Relaxed point defects in Cu2SiO3 (Immm)

Each is one defect in a periodic cell, named by the atoms that it adds and removes. Nearby atoms may have rearranged, and its site needn't be the most stable one. Unless it was free, the lattice is the bulk crystal's, which may come from another functional.

O in place of one Cu atom (Cu31O49Si16, charge -2, atomic moments summing to 1 μB), loosely relaxed in r2SCAN:
96
Lattice="3.9862 -6.098 8.2965 -3.9862 -6.098 -8.2965 11.9586 -6.098 -8.2965" pbc="T T T"
O 6.168 -10.504 -14.274
Cu 7.247 -12.195 -13.845
O 8.621 -12.191 -12.509
Cu 9.589 -13.935 -12.39
Cu 9.581 -10.452 -12.391
Cu 6.163 -10.438 -12.425
Cu 7.395 -12.197 -11.062
O 9.447 -14.07 -10.564
O 6.318 -10.491 -10.582
O 9.456 -10.326 -10.563
O 2.328 -7.907 -10.604
O 5.501 -7.917 -10.584
O 10.507 -7.896 -10.577
Si 10.416 -15.057 -9.805
O 3.912 -9.87 -9.767
Si 5.467 -9.371 -9.833
Si 2.403 -9.311 -9.795
Si 10.429 -9.342 -9.806
O 9.961 -15.315 -8.268
O 1.904 -9.108 -8.266
O 5.966 -9.125 -8.301
O 9.972 -9.071 -8.272
O 3.958 -9.892 -6.756
Si 2.432 -9.328 -6.752
Si 5.489 -9.326 -6.778
Si 10.412 -15.2 -6.726
O 11.985 -14.759 -6.663
O 11.989 -9.636 -6.662
Si 10.417 -9.192 -6.728
Cu -2.16 -6.104 -6.282
Cu 6.629 -12.194 -6.08
Cu 9.484 -12.196 -6.08
Cu 2.576 -6.105 -6.072
Cu 5.365 -6.095 -6.081
O 6.473 -14.023 -6.011
O 9.536 -14.019 -6.003
O 1.472 -10.377 -5.978
O 6.471 -10.365 -6.009
O 9.539 -10.373 -6.008
O -2.034 -7.896 -5.975
O 2.381 -7.913 -5.964
O 5.534 -7.913 -5.973
O 10.157 -7.792 -5.977
Cu 6.567 -14.018 -4.154
Cu 6.556 -10.366 -4.152
Cu 9.392 -10.35 -4.156
Cu 9.394 -14.034 -4.149
Cu 1.387 -10.383 -4.118
Cu 2.529 -7.929 -4.118
Cu 5.376 -7.924 -4.122
Cu 10.145 -7.852 -4.128
Cu 2.54 -4.281 -4.119
Cu 5.381 -4.272 -4.125
O 1.619 -10.384 -2.275
O 6.307 -10.386 -2.306
O 9.486 -10.366 -2.294
O 14.472 -10.409 -2.269
O 2.48 -7.92 -2.276
O 5.416 -7.924 -2.263
O 10.291 -7.79 -2.286
O 2.49 -4.286 -2.275
O 5.424 -4.269 -2.267
O 1.629 -1.821 -2.273
Cu 6.53 -12.195 -2.184
Cu 9.311 -12.19 -2.181
Cu 14.66 -12.201 -2.192
Cu 2.56 -6.104 -2.188
Cu 5.324 -6.096 -2.186
Cu 1.427 -12.201 -2.139
Si 1.511 -8.966 -1.488
Si 6.382 -8.981 -1.497
Si 9.446 -8.915 -1.539
O 0.007 -8.399 -1.463
O 7.889 -8.42 -1.471
O 0.018 -3.807 -1.459
Si 1.523 -3.239 -1.486
O 5.886 -9.187 0.032
O 9.949 -9.161 -0.008
O 2.069 -9.131 0.015
O 2.078 -3.079 0.02
Si 6.421 -8.975 1.545
Si 9.477 -8.963 1.517
O 7.944 -8.403 1.54
Si 1.599 -9.036 1.563
Si 1.605 -3.17 1.566
O 1.944 -10.408 2.319
O 6.38 -10.392 2.33
O 9.53 -10.376 2.321
O 2.479 -7.901 2.316
O 5.458 -7.93 2.32
Cu 2.562 -6.105 2.276
Cu 5.344 -6.105 2.259
O 2.476 -4.308 2.325
Cu 2.572 -7.998 4.17
Cu 5.386 -7.918 4.179
Cu 2.551 -4.206 4.18

O in place of one Si atom (Cu32O49Si15, charge -2), loosely relaxed in r2SCAN:
96
Lattice="3.9862 -6.098 8.2965 -3.9862 -6.098 -8.2965 11.9586 -6.098 -8.2965" pbc="T T T"
Cu 7.39 -12.029 -14.065
O 8.879 -10.926 -13.838
Cu 6.431 -10.131 -12.357
Cu 9.057 -10.749 -12.068
O 10.399 -8.181 -10.803
O 9.98 -14.162 -10.641
Cu 6.647 -11.93 -10.475
O 6.418 -10.094 -10.483
Cu 9.631 -12.397 -10.311
O 9.409 -10.565 -10.193
O 3.846 -9.716 -9.943
Si 2.321 -9.152 -9.885
Si 5.34 -9.069 -9.868
Si 10.752 -15.29 -9.741
Si 10.452 -9.412 -9.741
O 10.123 -15.204 -8.25
O 1.878 -8.989 -8.348
O 5.693 -8.754 -8.317
O 10.092 -8.799 -8.281
O 3.84 -9.88 -6.803
Si 2.283 -9.372 -6.834
Si 5.302 -9.16 -6.802
Si 10.398 -14.862 -6.689
Si 10.542 -8.873 -6.723
O 12.12 -9.227 -6.641
O 11.817 -13.987 -6.464
O 1.302 -10.532 -6.286
Cu 6.514 -12.003 -6.158
Cu 9.473 -11.891 -6.15
O 6.417 -10.163 -6.17
O 9.338 -13.714 -6.145
O -1.466 -8.052 -6.055
Cu 2.447 -6.234 -6.079
Cu 5.284 -5.982 -6.053
O 6.38 -13.829 -6.015
O 9.675 -10.07 -6.024
O 10.222 -7.472 -5.971
O 10.171 -16.211 -5.865
O 2.138 -8.032 -5.936
O 5.252 -7.807 -5.912
Cu -2.149 -6.316 -5.905
Cu 1.264 -10.591 -4.417
Cu 9.205 -13.769 -4.277
Cu 6.6 -10.159 -4.313
Cu 6.425 -13.825 -4.171
Cu 9.559 -10.098 -4.182
Cu -1.697 -8.014 -4.174
Cu 5.37 -4.155 -4.172
Cu 2.441 -8.196 -4.113
Cu 5.215 -7.83 -4.054
Cu 10.397 -7.565 -4.117
Cu 2.559 -4.518 -4.144
O 1.639 -10.735 -2.653
O 6.525 -10.194 -2.466
O 9.334 -13.777 -2.408
O 6.201 -13.813 -2.329
Cu 14.64 -12.458 -2.28
Cu 6.532 -12.009 -2.278
Cu 9.309 -11.961 -2.276
O 9.649 -10.164 -2.33
O 2.685 -8.338 -2.303
O 10.516 -7.677 -2.251
O 2.357 -4.685 -2.298
O 5.32 -4.109 -2.325
O 1.665 -2.152 -2.328
O 14.438 -10.627 -2.171
O 5.521 -7.768 -2.218
Cu 2.562 -6.514 -2.194
Cu 5.307 -5.949 -2.216
Si 6.513 -8.851 -1.551
Si 1.871 -9.559 -1.48
Si 9.548 -8.756 -1.53
O 8.014 -8.218 -1.53
Si 1.55 -3.533 -1.486
O 0.359 -8.878 -1.365
O -0.013 -3.959 -1.361
O 2.552 -10.137 -0.221
O 6.071 -9.25 -0.051
O 9.988 -9 0.007
O 2.175 -3.368 -0.001
O 1.119 -8.586 1.288
Si 6.432 -9.075 1.513
Si 9.475 -8.857 1.532
O 7.918 -8.396 1.576
Si 1.777 -3.232 1.57
O 2.223 -8.179 2.119
Cu 5.171 -6.281 2.06
Cu 2.332 -6.357 2.211
O 6.483 -10.504 2.279
O 9.646 -10.281 2.293
O 5.367 -8.106 2.263
O 2.262 -4.548 2.388
Cu 2.202 -8.379 3.956
Cu 5.378 -8.184 4.122
Cu 2.527 -4.505 4.241
Cu 5.496 -6.417 5.976

O in place of one Si atom (Cu32O49Si15, charge -1, atomic moments summing to 1 μB), loosely relaxed in r2SCAN:
96
Lattice="3.9862 -6.098 8.2965 -3.9862 -6.098 -8.2965 11.9586 -6.098 -8.2965" pbc="T T T"
Cu 7.29 -11.884 -14.175
O 8.852 -10.926 -13.849
Cu 6.405 -10.109 -12.353
Cu 9.045 -10.696 -12.079
O 10.398 -8.162 -10.805
O 10 -14.14 -10.637
Cu 6.603 -11.927 -10.477
O 6.405 -10.094 -10.495
Cu 9.657 -12.372 -10.325
O 9.413 -10.544 -10.224
O 3.843 -9.706 -9.94
Si 2.313 -9.15 -9.879
Si 5.334 -9.061 -9.855
Si 10.76 -15.281 -9.738
Si 10.458 -9.395 -9.747
O 1.871 -8.987 -8.34
O 5.711 -8.765 -8.311
O 10.085 -8.79 -8.288
O 10.13 -15.214 -8.245
O 3.844 -9.879 -6.798
Si 2.288 -9.374 -6.83
Si 5.307 -9.163 -6.795
Si 10.422 -14.87 -6.693
Si 10.537 -8.886 -6.735
O 12.109 -9.255 -6.64
O 11.845 -14.029 -6.437
O 1.314 -10.54 -6.272
O 6.42 -10.165 -6.158
O 9.369 -13.744 -6.122
Cu 6.514 -12.004 -6.143
Cu 9.473 -11.901 -6.149
Cu 2.458 -6.246 -6.078
O 6.392 -13.831 -6.015
O 9.656 -10.063 -6.025
O -1.544 -8.041 -6.048
O 10.283 -7.457 -5.984
Cu 5.286 -5.98 -6.049
O 10.219 -16.262 -5.882
O 2.133 -8.041 -5.917
O 5.254 -7.807 -5.91
Cu -2.249 -6.336 -5.937
Cu 1.292 -10.593 -4.405
Cu 9.215 -13.759 -4.261
Cu 6.597 -10.16 -4.302
Cu 6.407 -13.823 -4.171
Cu 9.551 -10.107 -4.184
Cu -1.699 -8.05 -4.17
Cu 2.559 -4.533 -4.15
Cu 5.374 -4.162 -4.169
Cu 2.446 -8.212 -4.094
Cu 5.224 -7.824 -4.055
Cu 10.406 -7.567 -4.129
O 1.619 -10.744 -2.635
O 6.526 -10.195 -2.458
O 9.348 -13.773 -2.4
O 6.196 -13.814 -2.33
Cu 14.637 -12.44 -2.282
Cu 6.529 -12.011 -2.276
Cu 9.318 -11.952 -2.27
O 9.657 -10.154 -2.338
O 2.695 -8.352 -2.278
O 10.507 -7.667 -2.269
O 2.351 -4.699 -2.303
O 5.315 -4.108 -2.322
O 1.664 -2.158 -2.334
O 14.436 -10.609 -2.178
O 5.519 -7.765 -2.217
Cu 2.578 -6.524 -2.179
Cu 5.313 -5.946 -2.205
Si 1.866 -9.567 -1.471
Si 6.51 -8.849 -1.549
Si 9.543 -8.751 -1.53
O 8.011 -8.212 -1.535
Si 1.552 -3.54 -1.497
O -0.016 -3.955 -1.366
O 0.363 -8.872 -1.338
O 2.519 -10.174 -0.202
O 6.063 -9.247 -0.05
O 9.995 -8.987 0.002
O 2.171 -3.366 -0.008
O 1.142 -8.613 1.301
Si 6.437 -9.082 1.511
Si 9.48 -8.856 1.53
O 7.921 -8.402 1.578
Si 1.763 -3.258 1.555
O 2.252 -8.194 2.122
Cu 5.202 -6.285 2.063
Cu 2.348 -6.364 2.19
O 6.478 -10.513 2.275
O 9.656 -10.279 2.293
O 5.371 -8.108 2.26
O 2.276 -4.55 2.388
Cu 2.224 -8.334 3.956
Cu 5.385 -8.189 4.117
Cu 2.527 -4.511 4.239
Cu 5.496 -6.426 5.977

Cu in place of one O atom (Cu33O47Si16, charge +1), loosely relaxed in r2SCAN:
96
Lattice="3.9862 -6.098 8.2965 -3.9862 -6.098 -8.2965 11.9586 -6.098 -8.2965" pbc="T T T"
Cu 9.49 -14.006 -12.414
Cu 6.476 -10.382 -12.409
Cu 9.616 -10.277 -12.217
O 9.705 -13.898 -10.572
Cu 9.545 -12.047 -10.64
O 5.491 -7.9 -10.641
O 10.365 -7.896 -10.627
O 2.326 -7.848 -10.619
Cu 6.545 -12.214 -10.489
O 6.352 -10.358 -10.504
Cu 8.253 -10.156 -10.344
Si 10.387 -9.365 -9.917
Si 10.563 -15.057 -9.818
O 3.854 -9.854 -9.812
Si 2.328 -9.25 -9.806
Si 5.339 -9.248 -9.778
O 9.87 -9.188 -8.375
O 10.035 -15.293 -8.306
O 1.874 -9.028 -8.272
O 5.896 -9.029 -8.288
Si 10.52 -15.1 -6.775
O 3.898 -9.859 -6.787
O 11.856 -9.925 -6.77
Si 10.34 -9.35 -6.815
Si 2.372 -9.29 -6.751
O 12.062 -14.596 -6.744
Si 5.413 -9.285 -6.75
Cu 6.601 -12.176 -6.12
Cu 9.374 -12.208 -6.136
O 6.408 -10.355 -6.06
O 9.345 -10.383 -6.061
O 10.268 -7.922 -6.051
Cu 5.388 -6.069 -6.078
Cu 10.524 -6.12 -6.132
O 10.415 -16.506 -5.959
O 6.59 -14.003 -6.029
O 9.567 -14.022 -6.034
O 1.42 -10.38 -6.016
O -2.518 -7.928 -5.975
Cu -2.562 -6.093 -5.987
Cu 2.584 -6.109 -6.041
O 2.314 -7.911 -5.9
O 5.474 -7.889 -5.939
O -2.254 -4.3 -5.808
Cu 6.559 -13.976 -4.17
Cu 9.366 -14.002 -4.197
Cu 1.462 -10.437 -4.158
Cu 9.372 -10.382 -4.199
Cu 6.546 -10.337 -4.21
Cu 10.529 -7.933 -4.199
Cu 2.595 -7.975 -4.063
Cu 5.42 -7.865 -4.085
Cu 2.612 -4.329 -4.104
Cu 5.401 -4.251 -4.135
O 9.646 -10.373 -2.36
O 6.491 -10.324 -2.365
O 14.396 -10.343 -2.359
O 1.483 -1.911 -2.37
O 1.68 -10.489 -2.311
O 10.577 -7.928 -2.336
O 2.428 -4.382 -2.254
O 5.347 -4.201 -2.273
Cu 1.405 -12.288 -2.229
Cu 9.373 -12.172 -2.236
Cu 14.559 -12.168 -2.241
Cu 6.575 -12.141 -2.212
O 2.641 -8.035 -2.202
O 5.586 -7.848 -2.239
Cu 5.352 -6.034 -2.174
Cu 2.613 -6.201 -2.146
O -0.09 -3.92 -1.627
Si 1.44 -3.312 -1.56
Si 1.655 -9.099 -1.474
Si 9.593 -8.972 -1.547
Si 6.557 -8.933 -1.532
O 0.151 -8.485 -1.473
O 8.086 -8.367 -1.545
O 6.095 -9.217 -0.011
O 10.095 -9.175 -0.024
O 1.853 -3.032 -0.026
O 2.111 -9.364 0.06
Si 6.567 -8.986 1.516
Si 9.607 -8.968 1.511
O 8.084 -8.4 1.517
Si 1.416 -3.239 1.515
Si 1.631 -9.054 1.572
O 5.574 -7.927 2.241
Cu 2.604 -6.105 2.164
Cu 5.403 -6.108 2.172
O 2.415 -4.285 2.245
O 6.518 -10.384 2.337
O 9.684 -10.37 2.323
O 2.584 -7.937 2.273
Cu 5.441 -7.964 4.082
Cu 2.607 -7.901 4.125
Cu 2.559 -4.265 4.091

Cu in place of one O atom (Cu33O47Si16, charge -1), loosely relaxed in r2SCAN:
96
Lattice="3.9862 -6.098 8.2965 -3.9862 -6.098 -8.2965 11.9586 -6.098 -8.2965" pbc="T T T"
Cu 8.955 -12.289 -13.799
Cu 7.311 -11.039 -12.637
Cu 9.76 -14.186 -12.478
Cu 9.706 -10.353 -12.245
Cu 8.785 -12.384 -11.261
O 9.777 -13.916 -10.608
O 5.59 -7.871 -10.628
Cu 8.272 -10.19 -10.481
Cu 6.435 -12.102 -10.447
Si 10.353 -9.316 -9.981
O 6.45 -10.314 -9.91
Si 10.57 -15.043 -9.784
O 3.894 -9.746 -9.779
Si 2.378 -9.165 -9.838
Si 5.395 -9.138 -9.637
O 9.95 -9.084 -8.398
O 10.035 -15.239 -8.266
O 1.838 -8.964 -8.322
O 5.625 -8.579 -8.131
Si 2.226 -9.257 -6.773
Si 10.307 -9.268 -6.824
Si 10.562 -15.167 -6.731
O 12.165 -14.913 -6.715
O 3.766 -9.781 -6.693
O 11.833 -9.813 -6.672
Si 5.242 -9.099 -6.65
Cu 6.555 -12.013 -6.17
Cu 10.242 -6.1 -6.246
O 6.597 -13.864 -6.129
Cu 9.465 -12.17 -6.129
O 1.276 -10.383 -6.09
O 9.301 -10.358 -6.135
O 6.298 -10.181 -6.066
O 9.787 -13.95 -5.991
O -2.221 -7.985 -6.047
O 10.114 -7.896 -6.016
Cu 2.496 -6.108 -6.046
Cu 5.336 -5.955 -5.969
O 10.207 -16.499 -5.89
O 2.07 -7.881 -5.925
O -1.944 -4.505 -5.859
O 5.214 -7.769 -5.722
Cu 9.263 -10.352 -4.27
Cu 11.11 -7.388 -4.284
Cu 9.567 -13.973 -4.169
Cu 6.624 -13.864 -4.25
Cu 1.326 -10.46 -4.211
Cu 6.444 -10.226 -4.212
Cu 5.492 -4.127 -4.173
Cu 2.423 -7.999 -4.102
Cu 2.651 -4.377 -4.093
Cu 5.205 -7.792 -3.889
O 10.33 -7.833 -2.47
O 6.363 -13.877 -2.386
O 14.537 -13.935 -2.37
O 1.634 -10.551 -2.375
O 6.291 -10.25 -2.363
O 9.486 -10.321 -2.422
Cu 6.53 -12.062 -2.273
Cu 9.346 -12.14 -2.303
O 14.41 -10.355 -2.291
O 2.622 -8.128 -2.256
O 2.407 -4.485 -2.265
O 5.407 -4.121 -2.32
O 1.602 -1.985 -2.296
Cu 1.416 -12.357 -2.211
Cu 14.642 -12.149 -2.169
Cu 2.583 -6.297 -2.163
O 5.448 -7.769 -2.051
Cu 5.341 -5.942 -2.101
O -0.119 -3.939 -1.655
Si 9.485 -8.899 -1.629
Si 1.659 -9.189 -1.484
Si 6.437 -8.906 -1.462
O 7.954 -8.36 -1.499
Si 1.419 -3.414 -1.543
O 0.182 -8.538 -1.403
O 10.055 -9.109 -0.111
O 2.198 -9.504 0.005
O 1.872 -3.259 -0.01
O 6.035 -9.254 0.064
Si 9.637 -8.879 1.439
O 8.092 -8.366 1.496
Si 1.447 -3.303 1.55
Si 1.77 -9.278 1.565
Si 6.59 -8.981 1.555
Cu 2.55 -6.255 2.141
O 2.665 -8.069 2.203
Cu 5.332 -6.124 2.178
O 9.772 -10.269 2.279
O 5.625 -7.928 2.318
O 2.307 -4.465 2.302
O 6.616 -10.388 2.357
Cu 2.725 -7.967 4.071
Cu 2.523 -4.388 4.144
Cu 5.485 -8.011 4.158

Cu in place of one Si atom (Cu33O48Si15, charge -3), loosely relaxed in r2SCAN:
96
Lattice="3.9862 -6.098 8.2965 -3.9862 -6.098 -8.2965 11.9586 -6.098 -8.2965" pbc="T T T"
Cu 7.231 -12.009 -14.122
O 8.875 -10.886 -14.059
Cu 6.212 -10.287 -12.463
Cu 8.958 -10.699 -12.24
O 9.963 -14.108 -10.683
O 6.251 -10.257 -10.588
Cu 6.743 -12.045 -10.542
O 9.666 -7.969 -10.459
Cu 9.527 -12.352 -10.425
O 9.211 -10.544 -10.321
O 3.75 -9.759 -9.894
Si 5.277 -9.185 -9.903
Si 10.785 -15.206 -9.793
Si 2.239 -9.163 -9.837
Si 10.092 -9.334 -9.694
O 5.739 -8.895 -8.375
O 10.178 -15.223 -8.305
O 1.82 -8.971 -8.294
O 9.775 -9.062 -8.133
O 3.85 -9.838 -6.802
Si 2.316 -9.267 -6.784
Si 5.351 -9.206 -6.837
Si 10.417 -14.957 -6.687
O 11.979 -9.427 -6.679
Si 10.408 -9.048 -6.651
O 11.828 -14.338 -6.314
O 9.254 -13.854 -6.185
O 6.423 -10.225 -6.173
Cu 6.609 -12.058 -6.131
Cu 9.403 -12.041 -6.084
O 1.321 -10.339 -6.108
O -1.668 -8.127 -6.106
Cu 2.6 -6.087 -6.108
Cu 5.367 -5.999 -6.063
O 9.987 -16.375 -5.985
O 6.496 -13.877 -5.953
O 5.381 -7.828 -5.983
Cu -2.341 -6.403 -5.992
O 9.582 -10.221 -5.864
O 2.288 -7.88 -5.948
O 10.184 -7.612 -5.935
Cu 9.178 -13.912 -4.316
Cu 1.421 -10.453 -4.254
Cu 6.683 -10.198 -4.325
Cu -1.834 -8.074 -4.231
Cu 2.37 -4.387 -4.195
Cu 6.436 -13.858 -4.12
Cu 2.612 -8.044 -4.122
Cu 5.412 -7.825 -4.122
Cu 10.534 -7.68 -4.113
Cu 5.366 -4.175 -4.134
Cu 9.626 -10.253 -4.044
O 1.506 -2.058 -2.579
Cu 1.501 -12.431 -2.454
O 1.851 -10.633 -2.481
O 6.66 -10.215 -2.474
O 9.281 -13.894 -2.441
O 2.037 -4.589 -2.387
O 6.145 -13.823 -2.286
Cu 6.588 -12.037 -2.269
O 14.609 -10.526 -2.296
O 2.803 -8.17 -2.292
O 10.73 -7.813 -2.257
O 5.775 -7.744 -2.301
O 5.214 -4.107 -2.276
Cu 14.338 -12.343 -2.216
Cu 9.379 -12.087 -2.234
O 9.84 -10.315 -2.21
Cu 2.513 -6.354 -2.236
Cu 5.34 -5.957 -2.223
Si 6.698 -8.857 -1.575
Si 1.295 -3.352 -1.63
Si 1.908 -9.322 -1.472
Si 9.767 -8.864 -1.487
O 0.388 -8.686 -1.468
O 8.233 -8.315 -1.518
O -0.294 -3.642 -1.489
O 2.507 -9.686 -0.07
O 6.175 -9.191 -0.089
O 1.944 -3.243 -0.139
O 10.265 -9.056 0.04
O 8.134 -8.424 1.42
Cu 1.488 -9.136 1.45
Si 6.592 -8.941 1.468
Si 9.662 -8.907 1.531
Si 1.638 -3.319 1.464
O 5.724 -7.87 2.236
Cu 5.347 -6.097 2.165
O 2.243 -4.617 2.21
O 6.547 -10.363 2.261
O 9.753 -10.312 2.343
Cu 2.646 -6.42 2.402
O 2.944 -8.18 2.715
Cu 4.484 -8.019 3.983
Cu 2.613 -4.515 4.098
Cu 2.086 -8.115 4.308

Cu in place of one Si atom (Cu33O48Si15, charge -2, atomic moments summing to 1 μB), loosely relaxed in r2SCAN:
96
Lattice="3.9862 -6.098 8.2965 -3.9862 -6.098 -8.2965 11.9586 -6.098 -8.2965" pbc="T T T"
Cu 7.212 -12.015 -14.171
O 8.857 -10.887 -14.098
Cu 6.213 -10.291 -12.441
Cu 8.968 -10.675 -12.274
O 9.98 -14.098 -10.677
O 6.255 -10.264 -10.573
Cu 6.674 -12.058 -10.501
O 9.75 -7.978 -10.519
Cu 9.532 -12.343 -10.437
O 9.215 -10.534 -10.371
O 3.754 -9.757 -9.885
Si 5.279 -9.184 -9.888
Si 10.784 -15.208 -9.788
Si 2.243 -9.159 -9.825
Si 10.113 -9.346 -9.719
O 5.747 -8.896 -8.363
O 10.198 -15.229 -8.289
O 1.83 -8.966 -8.278
O 9.781 -9.048 -8.164
O 3.86 -9.84 -6.788
Si 2.329 -9.269 -6.771
Si 5.36 -9.205 -6.824
Si 10.425 -14.965 -6.674
O 11.976 -9.439 -6.699
Si 10.407 -9.042 -6.674
O 11.875 -14.381 -6.314
O 9.318 -13.831 -6.168
O 6.429 -10.228 -6.158
Cu 6.607 -12.059 -6.126
Cu 9.422 -12.015 -6.091
O 1.34 -10.354 -6.095
O -1.685 -8.11 -6.103
Cu 2.577 -6.099 -6.09
Cu 5.374 -5.996 -6.059
O 10.011 -16.374 -5.962
O 6.513 -13.88 -5.951
O 5.386 -7.824 -5.975
Cu -2.339 -6.393 -6.03
O 9.568 -10.195 -5.877
O 2.289 -7.894 -5.916
O 10.21 -7.604 -5.947
Cu 9.194 -13.883 -4.302
Cu 6.664 -10.202 -4.306
Cu 1.442 -10.47 -4.241
Cu -1.821 -8.053 -4.228
Cu 2.388 -4.396 -4.191
Cu 6.435 -13.854 -4.114
Cu 9.609 -10.243 -4.053
Cu 2.626 -8.067 -4.095
Cu 5.424 -7.82 -4.116
Cu 10.508 -7.679 -4.114
Cu 5.359 -4.172 -4.124
O 1.433 -2.071 -2.615
O 1.858 -10.654 -2.464
O 6.636 -10.214 -2.454
O 9.294 -13.896 -2.432
O 2.067 -4.587 -2.381
O 6.149 -13.822 -2.279
Cu 6.576 -12.033 -2.252
O 14.601 -10.519 -2.306
O 2.8 -8.184 -2.256
O 10.708 -7.811 -2.259
O 5.756 -7.74 -2.291
O 5.218 -4.104 -2.264
Cu 14.347 -12.333 -2.214
Cu 9.382 -12.087 -2.228
O 9.822 -10.31 -2.217
Cu 2.523 -6.359 -2.226
Cu 5.35 -5.951 -2.209
Si 6.68 -8.852 -1.565
Si 1.292 -3.361 -1.642
Si 1.909 -9.344 -1.464
Si 9.744 -8.865 -1.484
O 8.215 -8.31 -1.513
O -0.287 -3.702 -1.493
O 0.392 -8.708 -1.423
O 1.942 -3.202 -0.154
O 6.161 -9.171 -0.072
O 2.461 -9.726 -0.035
O 10.236 -9.053 0.045
Si 1.633 -3.299 1.446
Cu 1.487 -9.172 1.49
Si 6.586 -8.946 1.482
Si 9.65 -8.899 1.543
O 8.119 -8.405 1.46
Cu 5.398 -6.1 2.155
O 2.264 -4.586 2.201
O 6.528 -10.371 2.263
O 5.689 -7.886 2.255
Cu 2.637 -6.383 2.34
O 9.734 -10.305 2.352
O 2.886 -8.16 2.603
Cu 4.48 -8.05 3.897
Cu 2.604 -4.492 4.089
Cu 2.096 -8.117 4.242
Cu 5.486 -6.351 5.841

Si in place of one O atom (Cu32O47Si17, charge +2), loosely relaxed in r2SCAN:
96
Lattice="3.9862 -6.098 8.2965 -3.9862 -6.098 -8.2965 11.9586 -6.098 -8.2965" pbc="T T T"
Cu 8.933 -10.827 -12.732
Cu 9.806 -14.287 -12.565
Cu 6.493 -10.197 -12.44
Cu 8.815 -12.578 -11.091
O 9.624 -14.193 -10.741
Si 8.508 -10.476 -10.578
O 2.601 -7.843 -10.61
O 6.749 -10.153 -10.471
O 9.984 -7.901 -10.516
Cu 6.513 -12.062 -10.257
Si 10.58 -15.18 -9.883
O 4.18 -9.825 -9.877
Si 2.616 -9.257 -9.823
Si 5.605 -9.079 -9.768
Si 10.19 -9.201 -9.571
O 9.974 -15.356 -8.389
O 2.172 -9.045 -8.295
O 6.114 -8.901 -8.267
O 10.058 -8.781 -8.031
Si 10.402 -15.089 -6.847
O 11.972 -14.688 -6.821
O 4.141 -9.835 -6.765
Si 2.61 -9.282 -6.763
Si 5.632 -9.203 -6.729
O 12.027 -9.966 -6.625
Si 10.59 -9.223 -6.559
Cu -2.32 -6.399 -6.304
Cu 2.606 -6.062 -6.153
O -2.488 -4.6 -6.248
O 9.525 -13.925 -6.125
Cu 6.604 -12.099 -6.105
Cu 9.416 -12.087 -6.121
O -1.986 -8.171 -6.089
O 10.161 -16.45 -5.967
O 6.405 -13.914 -5.998
O 1.634 -10.343 -6.024
O 6.634 -10.267 -6.035
O 2.53 -7.872 -5.976
Cu 5.38 -6 -6.027
O 9.511 -10.254 -5.937
O 5.674 -7.801 -5.935
Cu 10.6 -6.034 -5.931
O 10.742 -7.848 -5.709
Cu 9.442 -13.899 -4.254
Cu 6.587 -13.935 -4.161
Cu 1.586 -10.384 -4.169
Cu 6.598 -10.283 -4.168
Cu 2.348 -4.274 -4.226
Cu 9.383 -10.277 -4.106
Cu 2.663 -7.915 -4.142
Cu 5.425 -7.832 -4.105
Cu 5.396 -4.19 -4.049
Cu 10.683 -7.824 -3.882
O 9.701 -13.876 -2.397
O 14.627 -10.47 -2.427
O 2.171 -4.327 -2.413
Cu 14.47 -12.26 -2.278
O 1.745 -10.441 -2.319
O 6.369 -10.312 -2.328
O 9.553 -10.259 -2.278
O 2.585 -7.94 -2.303
O 5.427 -7.84 -2.266
Cu 2.504 -6.115 -2.274
O 1.214 -1.858 -2.306
Cu 1.346 -12.229 -2.198
Cu 6.629 -12.117 -2.196
Cu 9.396 -12.073 -2.223
Cu 5.368 -6.016 -2.155
O 5.581 -4.199 -2.217
O 10.419 -7.779 -2.057
Si 1.232 -3.312 -1.584
Si 1.651 -9.016 -1.54
Si 6.394 -8.902 -1.52
O 0.117 -8.472 -1.513
O 7.913 -8.31 -1.497
O -0.337 -3.832 -1.526
Si 9.416 -8.898 -1.417
O 1.865 -3.245 -0.106
O 2.154 -9.163 -0.011
O 5.891 -9.106 -0.006
O 9.867 -9.178 0.095
Si 1.523 -9.189 1.467
Si 6.36 -8.912 1.522
Si 1.635 -3.474 1.467
Si 9.384 -8.885 1.607
O 7.868 -8.299 1.587
O 2.581 -4.609 2.14
O 6.308 -10.36 2.243
Cu 5.406 -6.063 2.212
O 5.349 -7.89 2.288
Cu 2.593 -6.437 2.274
O 9.434 -10.283 2.42
O 2.414 -8.261 2.467
Cu 2.809 -4.477 4.003
Cu 5.186 -7.94 4.13
Cu 2.153 -8.237 4.272
